Relaxed structures: Fm-3m NbN(100) on Amm2 BaTiO3(100)

8 cells of NbN(100) on 5 of BaTiO3(100), with [010] along [031]; the film is strained by +2.0% and +1.8% in the plane and −0.4% along its normal. The learned potential PET-MAD placed the film on the substrate, for up to three pairs of terminations. DFT then relaxed up to 6 Å on each side of the interface, with the rest of the substrate held and the rest of the film rigid, and the same atoms of each slab alone.

The strained slab of Fm-3m NbN(100) alone (48 N and 48 Nb atoms), relaxed in r2SCAN+rVV10:
96
Lattice="-8.0162 4.0134 0 -4.0345 -8.0268 0 0 0 25.6" pbc="T T F"
N -3.807 -5.714 7.228
N -7.813 -3.709 7.222
N -4.813 -2.728 7.221
N -1.796 -1.698 7.22
N -8.819 -0.719 7.228
N -5.802 0.307 7.229
N -2.801 1.288 7.224
N -6.81 3.296 7.223
Nb -5.822 -4.783 7.514
Nb -2.757 -3.687 7.513
Nb -9.815 -2.784 7.514
Nb -6.754 -1.676 7.514
Nb -3.848 -0.748 7.513
Nb -0.792 0.363 7.513
Nb -7.872 1.27 7.513
Nb -4.803 2.361 7.513
Nb -6.675 -6.687 9.511
Nb -3.969 -5.766 9.512
Nb -10.684 -4.681 9.51
N -5.887 -4.564 9.539
Nb -7.975 -3.759 9.51
N -2.973 -3.758 9.539
N -9.895 -2.558 9.539
Nb -4.87 -2.568 9.509
Nb -1.739 -1.858 9.508
N -6.981 -1.751 9.54
N -3.635 -0.668 9.538
Nb -8.879 -0.561 9.513
Nb -5.746 0.148 9.513
N -0.723 0.138 9.539
N -7.644 1.337 9.539
N -4.73 2.145 9.539
Nb -4.9 -7.553 11.695
N -3.642 -5.692 11.678
Nb -8.908 -5.544 11.695
Nb -5.742 -4.901 11.695
N -7.651 -3.684 11.676
Nb -2.617 -3.671 11.695
Nb -9.752 -2.894 11.695
N -4.734 -2.873 11.676
Nb -6.626 -1.665 11.696
N -1.875 -1.553 11.676
N -8.743 -0.869 11.678
Nb -3.993 -0.754 11.694
N -5.884 0.456 11.679
Nb -7.999 1.251 11.694
N -2.967 1.265 11.677
N -6.975 3.271 11.677
Nb -3.818 -5.726 13.842
N -5.822 -4.723 13.842
Nb -7.826 -3.719 13.842
N -2.809 -3.719 13.842
N -9.83 -2.716 13.842
Nb -4.813 -2.716 13.842
N -6.817 -1.713 13.842
Nb -1.801 -1.712 13.842
Nb -8.821 -0.709 13.842
N -3.805 -0.709 13.842
Nb -5.809 0.294 13.842
N -0.792 0.294 13.842
N -7.813 1.298 13.842
Nb -2.796 1.298 13.842
N -4.8 2.301 13.842
Nb -6.804 3.304 13.842
N -3.813 -5.721 15.997
N -7.821 -3.714 15.997
N -4.808 -2.71 15.997
N -1.796 -1.707 15.997
N -8.817 -0.704 15.997
N -5.804 0.299 15.997
N -2.791 1.303 15.997
N -6.799 3.31 15.997
Nb -5.816 -4.719 16.16
Nb -2.804 -3.716 16.16
Nb -9.825 -2.712 16.16
Nb -6.812 -1.709 16.16
Nb -3.799 -0.706 16.16
Nb -0.786 0.298 16.16
Nb -7.807 1.301 16.16
Nb -4.795 2.304 16.16
Nb -3.81 -5.723 18.078
Nb -7.818 -3.716 18.078
Nb -4.805 -2.713 18.078
Nb -1.793 -1.71 18.078
Nb -8.814 -0.706 18.078
Nb -5.801 0.297 18.078
Nb -2.788 1.3 18.078
Nb -6.796 3.307 18.078
N -5.811 -4.718 18.345
N -2.798 -3.715 18.345
N -9.819 -2.712 18.345
N -6.807 -1.708 18.345
N -3.794 -0.705 18.345
N -0.781 0.298 18.345
N -7.802 1.302 18.345
N -4.789 2.305 18.345

The interface (25 Ba, 48 N, 48 Nb, 75 O and 25 Ti atoms), relaxed in r2SCAN+rVV10:
221
Lattice="-8.0162 4.0134 0 -4.0345 -8.0268 0 0 0 46.08" pbc="T T F"
O -7.891 -5.929 7.08
O -3.878 -5.929 7.08
O -9.95 -3.867 7.082
O -5.936 -3.867 7.082
O -7.881 -1.916 7.08
O -3.867 -1.916 7.08
O -9.939 0.146 7.082
O -5.926 0.146 7.082
O -1.912 0.146 7.082
O -7.87 2.098 7.08
Ti -6.092 -6.077 7.201
Ti -10.095 -2.063 7.201
Ti -6.081 -2.063 7.201
Ti -2.068 -2.063 7.201
Ti -6.071 1.95 7.201
Ba -12.043 -4.007 8.998
Ba -8.029 -4.007 8.998
Ba -4.016 -4.007 8.998
Ba -8.018 0.006 8.998
Ba -4.005 0.006 8.998
O -5.973 -5.959 9.08
O -9.976 -1.945 9.08
O -5.963 -1.945 9.08
O -1.949 -1.945 9.08
O -5.952 2.068 9.08
Ti -6.096 -6.079 11.083
O -7.94 -5.962 11.067
O -3.927 -5.962 11.067
O -9.984 -3.913 11.067
O -5.971 -3.913 11.067
Ti -10.099 -2.066 11.083
Ti -6.086 -2.066 11.083
Ti -2.073 -2.066 11.083
O -7.93 -1.949 11.067
O -3.916 -1.949 11.067
O -9.974 0.1 11.067
O -5.96 0.1 11.067
O -1.947 0.1 11.067
Ti -6.075 1.947 11.083
O -7.919 2.064 11.067
O -5.981 -5.965 13.048
Ba -12.045 -4.008 13.048
Ba -8.032 -4.008 13.048
Ba -4.019 -4.008 13.048
O -9.984 -1.952 13.048
O -5.97 -1.952 13.048
O -1.957 -1.952 13.048
Ba -8.022 0.005 13.048
Ba -4.008 0.005 13.048
O -5.96 2.062 13.048
Ti -6.077 -6.061 15.034
O -7.961 -5.971 15.034
O -3.948 -5.971 15.034
O -9.995 -3.932 15.034
O -5.982 -3.932 15.034
Ti -10.08 -2.048 15.034
O -7.951 -1.958 15.034
Ti -6.067 -2.048 15.034
O -3.937 -1.958 15.034
Ti -2.054 -2.048 15.034
O -9.985 0.081 15.034
O -5.971 0.081 15.034
O -1.958 0.081 15.034
Ti -6.056 1.965 15.034
O -7.94 2.055 15.034
O -5.981 -5.965 17.019
Ba -12.045 -4.008 17.019
Ba -8.032 -4.008 17.019
Ba -4.019 -4.008 17.019
O -9.984 -1.952 17.019
O -5.97 -1.952 17.019
O -1.957 -1.952 17.019
Ba -8.022 0.005 17.019
Ba -4.008 0.005 17.019
O -5.96 2.062 17.019
Ti -6.077 -6.061 19.005
O -7.961 -5.971 19.005
O -3.948 -5.971 19.005
O -9.995 -3.932 19.005
O -5.982 -3.932 19.005
Ti -10.08 -2.048 19.005
O -7.951 -1.958 19.005
Ti -6.067 -2.048 19.005
O -3.937 -1.958 19.005
Ti -2.054 -2.048 19.005
O -9.985 0.081 19.005
O -5.971 0.081 19.005
O -1.958 0.081 19.005
Ti -6.056 1.965 19.005
O -7.94 2.055 19.005
O -5.987 -5.998 20.976
Ba -11.998 -3.961 20.988
Ba -8.029 -4.003 20.986
Ba -4.049 -4.034 20.988
O -5.939 -1.955 20.973
O -1.96 -1.955 20.998
O -9.987 -1.921 20.971
Ba -7.979 -0.027 20.985
Ba -4.037 0.052 20.99
O -5.99 2.063 20.972
Ti -1.99 -1.985 22.803
O -8 -5.977 22.998
O -3.973 -5.967 23.015
O -5.991 -3.978 23.003
O -9.996 -3.931 23.005
O -7.948 -1.969 23.005
O -5.99 0.069 23.009
Ti -6.061 -6.01 23.068
O -1.948 -3.866 23.086
Ti -10.058 -2.026 23.064
Ti -6.054 -2.027 23.061
O -3.873 -1.958 23.085
O -1.96 0.001 23.078
Ti -6.013 1.991 23.065
O -8.024 2.072 23.078
O -6.031 -6.001 24.909
Ba -8.051 -4.01 24.94
O -5.925 -1.98 24.891
O -9.976 -1.91 24.89
Ba -7.973 0.052 24.948
O -5.988 2.074 24.894
Ba -4.053 -7.966 24.984
Ba -3.982 -3.987 24.953
Ba -3.984 -0.023 24.993
O -1.881 -1.833 25.835
Nb -1.801 -1.975 27.746
N -5.777 -4.684 27.822
N -2.887 -3.772 27.813
N -7.843 1.205 27.815
N -9.837 -2.813 27.945
N -6.921 -1.708 27.885
N -3.874 -0.729 27.948
N -4.748 2.251 27.86
N -0.763 0.273 27.968
Nb -6.759 -6.582 28.163
Nb -3.715 -5.709 28.207
Nb -5.016 -2.653 28.179
Nb -8.915 -0.798 28.211
Nb -5.876 0.325 28.199
Nb -6.78 3.184 28.213
Nb -7.811 -3.812 28.258
Nb -2.739 -3.836 30.118
N -1.904 -1.797 30.078
Nb -7.844 1.395 30.129
N -3.934 -5.814 30.223
Nb -5.898 -4.791 30.156
N -10.697 -4.688 30.239
N -4.749 -2.902 30.202
Nb -9.856 -2.628 30.228
Nb -6.687 -1.694 30.172
Nb -3.914 -0.821 30.176
N -8.66 -0.676 30.231
Nb -0.757 0.078 30.21
N -5.813 0.384 30.23
N -2.756 1.109 30.196
Nb -4.673 2.291 30.198
N -7.856 -3.621 30.261
N -5.636 -4.673 32.324
N -2.821 -3.571 32.323
N -6.955 -1.833 32.346
Nb -1.62 -1.641 32.328
N -7.774 1.101 32.329
N -4.849 -7.567 32.355
Nb -6.861 -6.548 32.37
Nb -3.612 -5.675 32.362
Nb -7.747 -3.961 32.386
N -9.777 -2.938 32.376
Nb -4.821 -2.543 32.363
Nb -9.002 -0.825 32.374
N -3.612 -0.646 32.354
Nb -5.746 0.051 32.373
N -4.958 2.191 32.357
Nb -6.988 3.195 32.385
N -3.802 -5.761 34.511
Nb -5.806 -4.758 34.511
N -7.81 -3.754 34.511
Nb -2.794 -3.754 34.511
Nb -9.814 -2.751 34.511
N -4.798 -2.751 34.511
Nb -6.802 -1.748 34.511
N -1.785 -1.748 34.511
N -8.806 -0.744 34.511
Nb -3.789 -0.744 34.511
N -5.793 0.259 34.511
Nb -0.776 0.259 34.511
Nb -7.797 1.262 34.511
N -2.78 1.262 34.511
Nb -4.785 2.266 34.511
N -6.789 3.269 34.511
N -5.801 -4.752 36.666
N -2.789 -3.749 36.666
N -9.81 -2.746 36.666
N -6.797 -1.742 36.666
N -3.784 -0.739 36.666
N -0.772 0.264 36.666
N -7.792 1.268 36.666
N -4.78 2.271 36.666
Nb -3.797 -5.758 36.829
Nb -7.805 -3.751 36.829
Nb -4.792 -2.747 36.829
Nb -1.779 -1.744 36.829
Nb -8.8 -0.741 36.829
Nb -5.788 0.263 36.829
Nb -2.775 1.266 36.829
Nb -6.783 3.273 36.829
Nb -5.798 -4.755 38.747
Nb -2.786 -3.752 38.747
Nb -9.807 -2.748 38.747
Nb -6.794 -1.745 38.747
Nb -3.781 -0.741 38.747
Nb -0.769 0.262 38.747
Nb -7.789 1.265 38.747
Nb -4.777 2.269 38.747
N -3.791 -5.757 39.014
N -7.8 -3.75 39.014
N -4.787 -2.747 39.014
N -1.774 -1.743 39.014
N -8.795 -0.74 39.014
N -5.782 0.263 39.014
N -2.77 1.267 39.014
N -6.778 3.273 39.014
